Relaxed structures: P42/nmc HfO2(100) on C2/c BiVO4(010)

3 cells of HfO2(100) on 2 of BiVO4(010), with [001] along [001]; the film is strained by −0.8% and −4.3% in the plane and +3.0% along its normal. The learned potential PET-MAD placed the film on the substrate, for up to three pairs of terminations. DFT then relaxed up to 6 Å on each side of the interface, with the rest of the substrate held and the rest of the film rigid, and the same atoms of each slab alone.

The interface (16 Bi, 33 Hf, 130 O and 16 V atoms), relaxed in r2SCAN+rVV10:
195
Lattice="5.1104 0 0 0.0033 10.2354 0 0 0 56" pbc="T T F"
O 2.017 1.145 6.656
O 0.517 3.979 6.661
O 2.018 6.263 6.656
O 0.519 9.097 6.661
V 1.276 0.001 7.598
Bi 3.841 2.563 7.632
V 1.277 5.119 7.598
Bi 3.843 7.68 7.632
O 5.075 0.831 8.504
O 2.606 4.291 8.484
O 5.077 5.949 8.504
O 2.608 9.409 8.484
O 2.585 1.801 9.443
O 5.09 3.321 9.436
O 2.587 6.919 9.443
O 5.092 8.439 9.436
Bi 3.835 -0.001 10.341
V 1.279 2.558 10.339
Bi 3.837 5.117 10.341
V 1.281 7.675 10.339
O 0.594 1.327 11.285
O 1.96 3.794 11.279
O 0.595 6.445 11.285
O 1.961 8.912 11.279
O 3.12 1.288 12.387
O 4.547 3.829 12.387
O 3.122 6.406 12.387
O 4.548 8.947 12.387
Bi 1.278 0 13.304
V 3.834 2.559 13.309
Bi 1.279 5.118 13.304
V 3.835 7.677 13.309
O 0 1.835 14.225
O 2.557 3.282 14.225
O 0.002 6.953 14.225
O 2.558 8.4 14.225
O 2.556 0.724 15.263
O 0.001 4.394 15.263
O 2.557 5.841 15.263
O 0.003 9.512 15.263
V 3.833 0 16.179
Bi 1.278 2.559 16.184
V 3.834 5.118 16.179
Bi 1.28 7.677 16.184
O 4.546 1.271 17.101
O 3.121 3.847 17.101
O 4.548 6.388 17.101
O 3.123 8.965 17.101
O 1.991 1.271 18.169
O 0.566 3.847 18.169
O 1.992 6.388 18.169
O 0.568 8.965 18.169
V 1.278 0 19.091
Bi 3.834 2.559 19.086
V 1.279 5.118 19.091
Bi 3.835 7.677 19.086
O 0.001 0.724 20.007
O 2.556 4.394 20.007
O 0.002 5.841 20.007
O 2.558 9.512 20.007
O 2.555 1.835 21.045
O 0.001 3.282 21.045
O 2.557 6.953 21.045
O 0.003 8.4 21.045
Bi 3.833 0 21.966
V 1.278 2.559 21.961
Bi 3.834 5.118 21.966
V 1.28 7.676 21.961
O 0.565 1.288 22.883
O 1.992 3.83 22.883
O 0.567 6.406 22.883
O 1.993 8.947 22.883
O 3.08 1.331 23.904
O 4.565 3.816 23.947
O 4.516 8.989 23.999
O 3.176 6.485 24.086
Bi 1.278 0.109 24.836
V 3.823 2.565 24.856
Bi 1.278 5.059 24.962
V 3.922 7.714 24.969
O 5.059 1.753 25.75
O 2.614 3.324 25.795
O 0.155 6.995 25.801
O 2.701 8.443 26.026
O 0.133 9.356 26.742
O 2.517 0.865 26.79
O 5.09 4.569 26.84
O 2.426 5.791 26.863
V 3.915 10.232 27.496
Bi 1.41 7.707 27.661
V 3.759 5.053 27.753
Bi 1.479 2.327 28.092
O 4.722 1.045 28.45
O 3.134 9.233 28.634
O 3.341 3.641 28.666
O 4.076 6.353 28.793
O 2.257 1.506 29.891
O 2.178 4.899 30.749
O 2.144 8.105 30.692
O 4.686 8.312 30.723
O 4.723 4.73 30.81
Hf 3.328 9.891 30.762
O 4.561 1.41 30.931
Hf 3.365 3.165 30.862
Hf 3.413 6.512 30.917
O 1.862 10.082 32.209
O 1.879 2.962 32.318
Hf 0.839 4.805 32.435
Hf 0.805 8.247 32.372
Hf 0.603 1.401 32.595
O 2 6.537 32.646
O 4.55 6.54 32.604
O 4.421 3.16 32.71
O 4.392 9.864 32.661
O 2.395 1.39 34.417
O 2.436 4.778 34.407
O 2.434 8.272 34.415
O 4.99 1.392 34.497
Hf 3.509 3.113 34.547
O 5.047 4.843 34.471
Hf 3.527 6.529 34.456
O 5.051 8.218 34.463
Hf 3.53 9.914 34.542
Hf 0.941 1.403 36.302
O 2.03 3.11 36.304
O 4.542 3.111 36.302
Hf 0.942 4.815 36.302
O 2.031 6.521 36.304
O 4.543 6.523 36.302
Hf 0.943 8.227 36.302
O 2.032 9.933 36.304
O 4.544 9.935 36.302
O 2.456 1.399 38.139
O 5.053 1.395 38.137
Hf 3.545 3.105 38.137
O 2.457 4.811 38.139
O 5.055 4.807 38.137
Hf 3.546 6.517 38.137
O 2.458 8.222 38.139
O 5.056 8.219 38.137
Hf 3.547 9.929 38.137
Hf 0.941 1.403 39.972
O 2.03 3.11 39.974
O 4.542 3.111 39.972
Hf 0.942 4.815 39.972
O 2.031 6.521 39.974
O 4.543 6.523 39.972
Hf 0.943 8.227 39.972
O 2.032 9.933 39.974
O 4.544 9.935 39.972
O 2.456 1.399 41.809
O 5.053 1.395 41.807
Hf 3.545 3.105 41.807
O 2.457 4.811 41.809
O 5.055 4.807 41.807
Hf 3.546 6.517 41.807
O 2.458 8.222 41.809
O 5.056 8.219 41.807
Hf 3.547 9.929 41.807
Hf 0.941 1.403 43.642
O 2.03 3.11 43.644
O 4.542 3.111 43.642
Hf 0.942 4.815 43.642
O 2.031 6.521 43.644
O 4.543 6.523 43.642
Hf 0.943 8.227 43.642
O 2.032 9.933 43.644
O 4.544 9.935 43.642
O 2.427 1.404 45.405
Hf 3.471 3.11 45.352
O 2.428 4.816 45.405
Hf 3.472 6.522 45.352
O 2.429 8.228 45.405
Hf 3.473 9.934 45.352
O 5.011 1.404 45.535
O 5.013 4.816 45.535
O 5.014 8.228 45.535
O 4.122 3.11 47.342
O 4.123 6.521 47.342
O 4.125 9.933 47.342
O 1.556 3.109 47.425
O 1.557 6.521 47.425
O 1.558 9.933 47.425
Hf 0.382 1.403 47.665
Hf 0.383 4.815 47.665
Hf 0.384 8.226 47.665
Hf 2.89 3.11 48.962
Hf 2.891 6.521 48.962
Hf 2.893 9.933 48.962
O 4.182 1.404 49.249
O 4.183 4.816 49.249
O 4.184 8.227 49.249
O 1.721 1.404 49.342
O 1.722 4.815 49.342
O 1.723 8.227 49.342

The strained slab of P42/nmc HfO2(100) alone (33 Hf and 66 O atoms), relaxed in r2SCAN+rVV10:
99
Lattice="5.1104 0 0 0.0033 10.2354 0 0 0 32" pbc="T T F"
O 1.695 1.416 6.646
O 1.695 4.828 6.646
O 1.697 8.24 6.646
O 4.16 1.416 6.727
O 4.162 4.828 6.727
O 4.163 8.239 6.727
Hf 2.868 3.122 7.015
Hf 2.869 6.534 7.015
Hf 2.87 9.945 7.015
Hf 0.365 1.416 8.313
Hf 0.366 4.828 8.313
Hf 0.367 8.24 8.313
O 1.543 3.122 8.558
O 4.107 3.122 8.626
O 1.544 6.534 8.558
O 4.108 6.534 8.626
O 1.545 9.945 8.559
O 4.109 9.946 8.626
O 4.985 1.416 10.437
O 4.986 4.828 10.437
O 4.987 8.24 10.437
O 2.401 1.416 10.565
Hf 3.447 3.122 10.614
O 2.402 4.828 10.565
Hf 3.448 6.534 10.614
O 2.403 8.24 10.565
Hf 3.449 9.945 10.614
Hf 0.919 1.416 12.33
O 2.008 3.122 12.332
O 4.52 3.123 12.33
Hf 0.92 4.828 12.33
O 2.009 6.534 12.332
O 4.521 6.535 12.33
Hf 0.921 8.239 12.33
O 2.01 9.946 12.332
O 4.522 9.947 12.33
O 2.434 1.411 14.166
O 5.032 1.408 14.165
Hf 3.523 3.118 14.165
O 2.435 4.823 14.166
O 5.033 4.82 14.165
Hf 3.524 6.529 14.165
O 2.436 8.235 14.166
O 5.034 8.231 14.165
Hf 3.525 9.941 14.165
Hf 0.919 1.416 16
O 2.008 3.122 16.002
O 4.52 3.123 16
Hf 0.92 4.828 16
O 2.009 6.534 16.002
O 4.521 6.535 16
Hf 0.921 8.239 16
O 2.01 9.946 16.002
O 4.522 9.947 16
O 2.434 1.411 17.837
O 5.032 1.408 17.835
Hf 3.523 3.118 17.835
O 2.435 4.823 17.837
O 5.033 4.82 17.835
Hf 3.524 6.529 17.835
O 2.436 8.235 17.837
O 5.034 8.231 17.835
Hf 3.525 9.941 17.835
Hf 0.919 1.416 19.67
O 2.008 3.122 19.672
O 4.52 3.123 19.67
Hf 0.92 4.828 19.67
O 2.009 6.534 19.672
O 4.521 6.535 19.67
Hf 0.921 8.239 19.67
O 2.01 9.946 19.672
O 4.522 9.947 19.67
O 2.405 1.417 21.433
Hf 3.449 3.123 21.38
O 2.406 4.829 21.433
Hf 3.45 6.534 21.38
O 2.407 8.24 21.433
Hf 3.451 9.946 21.38
O 4.989 1.417 21.563
O 4.991 4.829 21.563
O 4.992 8.24 21.563
O 4.1 3.122 23.37
O 4.101 6.534 23.37
O 4.103 9.946 23.37
O 1.534 3.122 23.453
O 1.535 6.533 23.453
O 1.536 9.945 23.453
Hf 0.36 1.415 23.693
Hf 0.361 4.827 23.693
Hf 0.362 8.239 23.693
Hf 2.868 3.122 24.99
Hf 2.869 6.534 24.99
Hf 2.871 9.946 24.99
O 4.16 1.416 25.277
O 4.161 4.828 25.277
O 4.162 8.24 25.277
O 1.699 1.416 25.369
O 1.7 4.828 25.369
O 1.701 8.24 25.369

The interface (16 Bi, 33 Hf, 130 O and 16 V atoms), relaxed in r2SCAN+rVV10:
195
Lattice="5.1104 0 0 0.0033 10.2354 0 0 0 56" pbc="T T F"
O 2.406 1.825 6.56
O 0.123 3.327 6.589
O 2.408 6.943 6.56
O 0.125 8.445 6.589
V 1.275 2.559 7.515
Bi 3.843 5.098 7.546
V 1.276 7.677 7.515
Bi 3.845 10.215 7.546
O 0.452 1.229 8.401
O 2.111 3.873 8.412
O 0.453 6.346 8.401
O 2.112 8.99 8.412
O 3.075 1.259 9.357
O 4.592 3.86 9.358
O 3.077 6.377 9.357
O 4.594 8.977 9.358
Bi 1.28 0.001 10.261
V 3.83 2.558 10.257
Bi 1.282 5.119 10.261
V 3.832 7.675 10.257
O 5.068 1.871 11.197
O 2.597 3.245 11.202
O 5.07 6.989 11.197
O 2.599 8.363 11.202
O 2.556 0.724 12.289
O 0.001 4.394 12.289
O 2.557 5.841 12.289
O 0.003 9.512 12.289
V 3.833 0 13.205
Bi 1.278 2.559 13.21
V 3.834 5.118 13.205
Bi 1.28 7.677 13.21
O 4.546 1.271 14.127
O 3.121 3.847 14.127
O 4.548 6.388 14.127
O 3.123 8.965 14.127
O 1.991 1.271 15.195
O 0.566 3.847 15.195
O 1.992 6.388 15.195
O 0.568 8.965 15.195
V 1.278 0 16.116
Bi 3.834 2.559 16.111
V 1.279 5.118 16.116
Bi 3.835 7.677 16.111
O 0.001 0.724 17.033
O 2.556 4.394 17.033
O 0.002 5.841 17.033
O 2.558 9.512 17.033
O 2.555 1.835 18.071
O 0.001 3.282 18.071
O 2.557 6.953 18.071
O 0.003 8.4 18.071
Bi 3.833 0 18.992
V 1.278 2.559 18.987
Bi 3.834 5.118 18.992
V 1.28 7.676 18.987
O 0.565 1.288 19.909
O 1.992 3.83 19.909
O 0.567 6.406 19.909
O 1.993 8.947 19.909
O 3.12 1.288 20.977
O 4.547 3.829 20.977
O 3.122 6.406 20.977
O 4.548 8.947 20.977
Bi 1.278 0 21.894
V 3.834 2.559 21.899
Bi 1.279 5.118 21.894
V 3.835 7.677 21.899
O 0 1.835 22.815
O 2.557 3.282 22.815
O 0.002 6.953 22.815
O 2.558 8.4 22.815
O 2.587 0.677 23.855
O 5.064 4.374 23.89
O 2.532 5.902 23.865
O 5.061 9.56 23.865
Bi 1.312 7.665 24.737
V 3.832 0.002 24.84
Bi 1.298 2.467 24.832
V 3.81 5.121 24.772
O 4.609 1.267 25.667
O 4.595 6.322 25.736
O 3.188 8.779 25.686
O 3.045 3.965 25.753
O 2.161 1.023 26.46
O 1.999 6.532 26.703
O 0.669 3.619 26.938
O 0.42 9.051 26.927
V 1.589 5.044 27.548
Bi 3.836 7.67 27.515
V 1.462 0.018 27.62
Bi 4.118 2.718 28.054
O 2.981 4.647 28.373
O 2.703 9.403 28.381
O 0.683 1.112 28.742
O 0.539 5.515 28.757
O 4.698 3.191 30.043
Hf 0.613 5.023 30.835
O 1.913 6.714 30.81
O 4.511 6.793 30.773
O 4.537 10.009 30.815
Hf 0.647 1.494 30.899
O 1.905 3.265 30.89
O 1.931 10.066 30.905
Hf 0.603 8.391 31.177
O 4.284 4.839 32.316
O 4.297 1.7 32.388
Hf 3.182 6.651 32.413
Hf 3.215 10.119 32.474
Hf 3.035 3.27 32.569
O 1.732 1.523 32.738
O 1.711 5.038 32.7
O 1.846 8.365 32.769
O 4.381 8.372 32.761
O 2.464 3.278 34.546
O 2.518 6.651 34.548
O 4.987 3.277 34.555
O 5.019 6.654 34.578
Hf 0.957 8.383 34.637
O 2.509 10.108 34.557
O 5.014 10.12 34.557
Hf 0.962 1.562 34.659
Hf 0.977 4.989 34.654
O 2.016 1.565 36.399
O 4.615 1.564 36.401
Hf 3.527 3.269 36.399
O 2.017 4.977 36.399
O 4.616 4.975 36.401
Hf 3.528 6.681 36.399
O 2.018 8.389 36.399
O 4.617 8.387 36.401
Hf 3.529 10.093 36.399
Hf 1.019 1.559 38.234
O 2.529 3.261 38.234
O 5.042 3.265 38.236
Hf 1.02 4.971 38.234
O 2.53 6.673 38.234
O 5.043 6.676 38.236
Hf 1.021 8.383 38.234
O 2.531 10.085 38.234
O 5.044 10.088 38.236
O 2.016 1.565 40.069
O 4.615 1.564 40.071
Hf 3.527 3.269 40.069
O 2.017 4.977 40.069
O 4.616 4.975 40.071
Hf 3.528 6.681 40.069
O 2.018 8.389 40.069
O 4.617 8.387 40.071
Hf 3.529 10.093 40.069
Hf 1.019 1.559 41.904
O 2.529 3.261 41.904
O 5.042 3.265 41.906
Hf 1.02 4.971 41.904
O 2.53 6.673 41.904
O 5.043 6.676 41.906
Hf 1.021 8.383 41.904
O 2.531 10.085 41.904
O 5.044 10.088 41.906
O 2.016 1.565 43.739
O 4.615 1.564 43.741
Hf 3.527 3.269 43.739
O 2.017 4.977 43.739
O 4.616 4.975 43.741
Hf 3.528 6.681 43.739
O 2.018 8.389 43.739
O 4.617 8.387 43.741
Hf 3.529 10.093 43.739
Hf 0.945 1.564 45.449
Hf 0.946 4.976 45.449
Hf 0.947 8.388 45.449
O 5.013 3.27 45.503
O 5.014 6.682 45.503
O 5.015 10.094 45.503
O 2.487 3.27 45.632
O 2.488 6.682 45.632
O 2.489 10.094 45.632
O 1.597 1.564 47.439
O 1.598 4.975 47.439
O 1.599 8.387 47.439
O 4.141 1.563 47.522
O 4.142 4.975 47.522
O 4.143 8.387 47.522
Hf 2.967 3.269 47.762
Hf 2.968 6.681 47.762
Hf 2.969 10.092 47.762
Hf 0.365 1.564 49.06
Hf 0.366 4.976 49.06
Hf 0.367 8.387 49.06
O 1.657 3.27 49.346
O 1.658 6.681 49.346
O 1.659 10.093 49.346
O 4.306 3.269 49.439
O 4.308 6.681 49.439
O 4.309 10.093 49.439
